Relaxed structures: Fm-3m GeTe(100) on Pnma Sb2Se3(100)

8 cells of GeTe(100) on 3 of Sb2Se3(100), with [010] along [001]; the film is strained by +0.7% and −2.1% in the plane and +0.2% along its normal. The learned potential PET-MAD placed the film on the substrate, for up to three pairs of terminations. DFT then relaxed up to 6 Å on each side of the interface, with the rest of the substrate held and the rest of the film rigid, and the same atoms of each slab alone.

The interface (64 Ge, 48 Sb, 72 Se and 64 Te atoms), relaxed in r2SCAN+rVV10:
248
Lattice="0 11.6356 0 -11.9745 0 0 0 0 60.48" pbc="T T F"
Se -10.981 2.22 6.829
Se -6.989 2.22 6.829
Se -2.998 2.22 6.829
Se -8.986 5.281 7.646
Se -4.995 5.281 7.646
Se -1.004 5.281 7.646
Sb -8.989 0.526 7.701
Sb -4.997 0.526 7.701
Sb -1.006 0.526 7.701
Se -10.977 10.084 8.825
Se -6.986 10.084 8.825
Se -2.994 10.084 8.825
Sb -10.982 4.043 8.891
Sb -6.991 4.043 8.891
Sb -2.999 4.043 8.891
Sb -8.986 7.879 9.808
Sb -4.995 7.879 9.808
Sb -1.004 7.879 9.808
Se -8.983 1.492 10.079
Se -4.991 1.492 10.079
Se -1 1.492 10.079
Se -10.981 6.416 10.91
Se -6.989 6.416 10.91
Se -2.998 6.416 10.91
Sb -10.982 11.212 11.154
Sb -6.99 11.212 11.154
Sb -2.999 11.212 11.154
Se -8.981 9.385 11.979
Se -4.989 9.385 11.979
Se -0.998 9.385 11.979
Se -10.977 3.567 12.933
Se -6.985 3.567 12.933
Se -2.994 3.567 12.933
Sb -8.981 5.378 13.712
Sb -4.989 5.378 13.712
Sb -0.998 5.378 13.712
Se -8.981 0.633 13.925
Se -4.989 0.633 13.925
Se -0.998 0.633 13.925
Se -10.977 7.304 14.814
Se -6.985 7.304 14.814
Se -2.994 7.304 14.814
Sb -10.977 1.996 15.095
Sb -6.985 1.996 15.095
Sb -2.994 1.996 15.095
Sb -8.981 9.64 15.814
Sb -4.989 9.64 15.814
Sb -0.998 9.64 15.814
Se -8.981 4.331 16.094
Se -4.989 4.331 16.094
Se -0.998 4.331 16.094
Se -10.977 11.002 16.984
Se -6.985 11.002 16.984
Se -2.994 11.002 16.984
Sb -10.977 6.258 17.196
Sb -6.985 6.258 17.196
Sb -2.994 6.258 17.196
Se -8.981 8.068 17.975
Se -4.989 8.068 17.975
Se -0.998 8.068 17.975
Se -10.977 2.251 18.93
Se -6.985 2.251 18.93
Se -2.994 2.251 18.93
Sb -8.981 0.44 19.709
Sb -4.989 0.44 19.709
Sb -0.998 0.44 19.709
Se -8.981 5.184 19.921
Se -4.989 5.184 19.921
Se -0.998 5.184 19.921
Se -10.977 10.149 20.811
Se -6.985 10.149 20.811
Se -2.994 10.149 20.811
Sb -10.977 3.822 21.091
Sb -6.985 3.822 21.091
Sb -2.994 3.822 21.091
Sb -8.981 7.814 21.81
Sb -4.989 7.814 21.81
Sb -0.998 7.814 21.81
Se -8.981 1.487 22.091
Se -4.989 1.487 22.091
Se -0.998 1.487 22.091
Se -10.977 6.451 22.98
Se -6.985 6.451 22.98
Se -2.994 6.451 22.98
Sb -10.977 11.196 23.192
Sb -6.985 11.196 23.192
Sb -2.994 11.196 23.192
Se -8.981 9.385 23.972
Se -4.989 9.385 23.972
Se -0.998 9.385 23.972
Se -10.935 3.586 24.921
Se -7.051 3.585 24.929
Se -3.024 3.597 24.863
Sb -5.013 5.431 25.688
Sb -1.014 5.422 25.676
Sb -8.996 5.49 25.73
Se -5.038 0.7 25.909
Se -0.992 0.717 25.897
Se -8.991 0.621 26.009
Se -3.007 7.313 26.69
Se -11.014 7.309 26.798
Se -6.989 7.316 26.818
Sb -3.012 2.103 27.044
Sb -11.034 2.124 27.096
Sb -6.965 2.123 27.099
Sb -5.027 9.914 27.765
Sb -0.997 9.916 27.754
Sb -9 10.03 27.831
Se -5 4.303 28.035
Se -1.022 4.28 28.016
Se -9.001 4.389 28.101
Se -3.01 11.144 29
Sb -3.008 6.446 29.127
Sb -11.01 6.349 29.199
Sb -7.002 6.336 29.212
Se -11.02 11.087 29.173
Se -6.978 11.076 29.189
Se -1.056 8.2 29.842
Se -4.959 8.178 29.853
Se -9.015 8.018 29.983
Te -9.006 4.418 32.641
Te -6.019 1.449 32.677
Te -0.029 1.469 32.674
Te -3.022 4.365 32.662
Te -3.032 10.185 32.75
Ge -0.284 10.207 32.843
Te -9.016 10.256 32.76
Ge -6.272 10.252 32.835
Ge -3.279 1.474 32.868
Ge -9.264 1.57 32.867
Ge -6.268 4.427 32.885
Ge -0.279 4.403 32.88
Te -6.063 7.248 32.897
Te -11.964 7.261 32.866
Ge -3.306 7.319 32.887
Ge -9.221 7.42 32.855
Ge -6.217 1.486 35.533
Ge -0.227 1.485 35.525
Ge -3.224 4.395 35.54
Ge -9.206 4.458 35.534
Ge -3.212 10.205 35.538
Te -9.019 1.495 35.643
Te -3.031 1.466 35.642
Ge -0.2 7.305 35.645
Te -6.019 10.182 35.634
Te -0.029 10.197 35.635
Ge -9.195 10.254 35.557
Te -6.027 4.358 35.666
Te -0.034 4.374 35.66
Te -9.024 7.305 35.732
Ge -6.239 7.307 35.671
Te -3.024 7.281 35.653
Ge -9.039 1.484 38.686
Te -6.046 1.484 38.686
Ge -3.052 1.484 38.686
Te -0.059 1.484 38.686
Te -9.039 4.393 38.686
Ge -6.046 4.393 38.686
Te -3.052 4.393 38.686
Ge -0.059 4.393 38.686
Ge -9.039 7.301 38.686
Te -6.046 7.301 38.686
Ge -3.052 7.301 38.686
Te -0.059 7.301 38.686
Te -9.039 10.21 38.686
Ge -6.046 10.21 38.686
Te -3.052 10.21 38.686
Ge -0.059 10.21 38.686
Te -9.039 1.484 41.663
Ge -6.046 1.484 41.663
Te -3.052 1.484 41.663
Ge -0.059 1.484 41.663
Ge -9.039 4.393 41.663
Te -6.046 4.393 41.663
Ge -3.052 4.393 41.663
Te -0.059 4.393 41.663
Te -9.039 7.301 41.663
Ge -6.046 7.301 41.663
Te -3.052 7.301 41.663
Ge -0.059 7.301 41.663
Ge -9.039 10.21 41.663
Te -6.046 10.21 41.663
Ge -3.052 10.21 41.663
Te -0.059 10.21 41.663
Ge -9.039 1.484 44.641
Te -6.046 1.484 44.641
Ge -3.052 1.484 44.641
Te -0.059 1.484 44.641
Te -9.039 4.393 44.641
Ge -6.046 4.393 44.641
Te -3.052 4.393 44.641
Ge -0.059 4.393 44.641
Ge -9.039 7.301 44.641
Te -6.046 7.301 44.641
Ge -3.052 7.301 44.641
Te -0.059 7.301 44.641
Te -9.039 10.21 44.641
Ge -6.046 10.21 44.641
Te -3.052 10.21 44.641
Ge -0.059 10.21 44.641
Te -9.039 1.484 47.619
Ge -6.046 1.484 47.619
Te -3.052 1.484 47.619
Ge -0.059 1.484 47.619
Ge -9.039 4.393 47.619
Te -6.046 4.393 47.619
Ge -3.052 4.393 47.619
Te -0.059 4.393 47.619
Te -9.039 7.301 47.619
Ge -6.046 7.301 47.619
Te -3.052 7.301 47.619
Ge -0.059 7.301 47.619
Ge -9.039 10.21 47.619
Te -6.046 10.21 47.619
Ge -3.052 10.21 47.619
Te -0.059 10.21 47.619
Te -11.949 1.448 50.629
Te -5.962 1.448 50.629
Te -8.955 4.357 50.629
Te -2.968 4.357 50.629
Te -11.949 7.266 50.629
Te -5.962 7.266 50.629
Te -8.955 10.175 50.629
Te -2.968 10.175 50.629
Ge -9.126 1.516 50.745
Ge -3.139 1.516 50.745
Ge -6.132 4.424 50.745
Ge -0.145 4.424 50.745
Ge -9.126 7.333 50.745
Ge -3.139 7.333 50.745
Ge -6.132 10.242 50.745
Ge -0.145 10.242 50.745
Ge -6.195 1.559 53.41
Ge -0.208 1.559 53.41
Ge -9.189 4.468 53.41
Ge -3.202 4.468 53.41
Ge -6.195 7.377 53.41
Ge -0.208 7.377 53.41
Ge -9.189 10.286 53.41
Ge -3.202 10.286 53.41
Te -8.934 1.437 53.598
Te -2.947 1.437 53.598
Te -11.928 4.346 53.598
Te -5.94 4.346 53.598
Te -8.934 7.255 53.598
Te -2.947 7.255 53.598
Te -11.928 10.164 53.598
Te -5.94 10.164 53.598

The strained slab of Fm-3m GeTe(100) alone (64 Ge and 64 Te atoms), relaxed in r2SCAN+rVV10:
128
Lattice="0 11.6356 0 -11.9745 0 0 0 0 34.56" pbc="T T F"
Te -6.067 1.501 6.854
Te -0.081 1.537 6.854
Te -9.067 4.427 6.852
Te -3.08 4.425 6.852
Te -6.065 7.319 6.855
Te -0.08 7.356 6.855
Te -9.068 10.246 6.852
Te -3.081 10.244 6.851
Ge -6.32 4.421 7.047
Ge -0.334 4.445 7.048
Ge -6.321 10.237 7.047
Ge -0.335 10.264 7.048
Ge -9.32 1.521 7.051
Ge -3.331 1.523 7.051
Ge -9.318 7.338 7.052
Ge -3.33 7.341 7.05
Ge -6.257 1.519 9.691
Ge -0.27 1.533 9.691
Ge -9.252 4.433 9.69
Ge -3.264 4.434 9.691
Ge -6.258 7.337 9.69
Ge -0.27 7.351 9.691
Ge -9.251 10.25 9.691
Ge -3.264 10.253 9.69
Te -9.067 1.521 9.804
Te -3.079 1.524 9.804
Te -6.07 4.423 9.8
Te -0.082 4.442 9.8
Te -9.067 7.338 9.804
Te -3.08 7.341 9.804
Te -6.069 10.239 9.8
Te -0.082 10.26 9.801
Ge -9.084 1.529 12.814
Te -6.09 1.529 12.814
Ge -3.096 1.529 12.814
Te -0.103 1.529 12.814
Te -9.084 4.438 12.814
Ge -6.09 4.438 12.814
Te -3.096 4.438 12.814
Ge -0.103 4.438 12.814
Ge -9.084 7.347 12.814
Te -6.09 7.347 12.814
Ge -3.096 7.347 12.814
Te -0.103 7.347 12.814
Te -9.084 10.256 12.814
Ge -6.09 10.256 12.814
Te -3.096 10.256 12.814
Ge -0.103 10.256 12.814
Te -9.084 1.529 15.792
Ge -6.09 1.529 15.792
Te -3.096 1.529 15.792
Ge -0.103 1.529 15.792
Ge -9.084 4.438 15.792
Te -6.09 4.438 15.792
Ge -3.096 4.438 15.792
Te -0.103 4.438 15.792
Te -9.084 7.347 15.792
Ge -6.09 7.347 15.792
Te -3.096 7.347 15.792
Ge -0.103 7.347 15.792
Ge -9.084 10.256 15.792
Te -6.09 10.256 15.792
Ge -3.096 10.256 15.792
Te -0.103 10.256 15.792
Ge -9.084 1.529 18.77
Te -6.09 1.529 18.77
Ge -3.096 1.529 18.77
Te -0.103 1.529 18.77
Te -9.084 4.438 18.77
Ge -6.09 4.438 18.77
Te -3.096 4.438 18.77
Ge -0.103 4.438 18.77
Ge -9.084 7.347 18.77
Te -6.09 7.347 18.77
Ge -3.096 7.347 18.77
Te -0.103 7.347 18.77
Te -9.084 10.256 18.77
Ge -6.09 10.256 18.77
Te -3.096 10.256 18.77
Ge -0.103 10.256 18.77
Te -9.084 1.529 21.747
Ge -6.09 1.529 21.747
Te -3.096 1.529 21.747
Ge -0.103 1.529 21.747
Ge -9.084 4.438 21.747
Te -6.09 4.438 21.747
Ge -3.096 4.438 21.747
Te -0.103 4.438 21.747
Te -9.084 7.347 21.747
Ge -6.09 7.347 21.747
Te -3.096 7.347 21.747
Ge -0.103 7.347 21.747
Ge -9.084 10.256 21.747
Te -6.09 10.256 21.747
Ge -3.096 10.256 21.747
Te -0.103 10.256 21.747
Te -6.006 1.494 24.758
Te -0.019 1.494 24.758
Te -8.999 4.403 24.758
Te -3.012 4.403 24.758
Te -6.006 7.312 24.758
Te -0.019 7.312 24.758
Te -8.999 10.221 24.758
Te -3.012 10.221 24.758
Ge -9.17 1.561 24.873
Ge -3.183 1.561 24.873
Ge -6.177 4.47 24.873
Ge -0.189 4.47 24.873
Ge -9.17 7.379 24.873
Ge -3.183 7.379 24.873
Ge -6.177 10.288 24.873
Ge -0.189 10.288 24.873
Ge -6.24 1.605 27.539
Ge -0.253 1.605 27.539
Ge -9.233 4.514 27.539
Ge -3.246 4.514 27.539
Ge -6.24 7.423 27.539
Ge -0.253 7.423 27.539
Ge -9.233 10.332 27.539
Ge -3.246 10.332 27.539
Te -8.978 1.483 27.726
Te -2.991 1.483 27.726
Te -11.972 4.392 27.726
Te -5.984 4.392 27.726
Te -8.978 7.301 27.726
Te -2.991 7.301 27.726
Te -11.972 10.21 27.726
Te -5.984 10.21 27.726
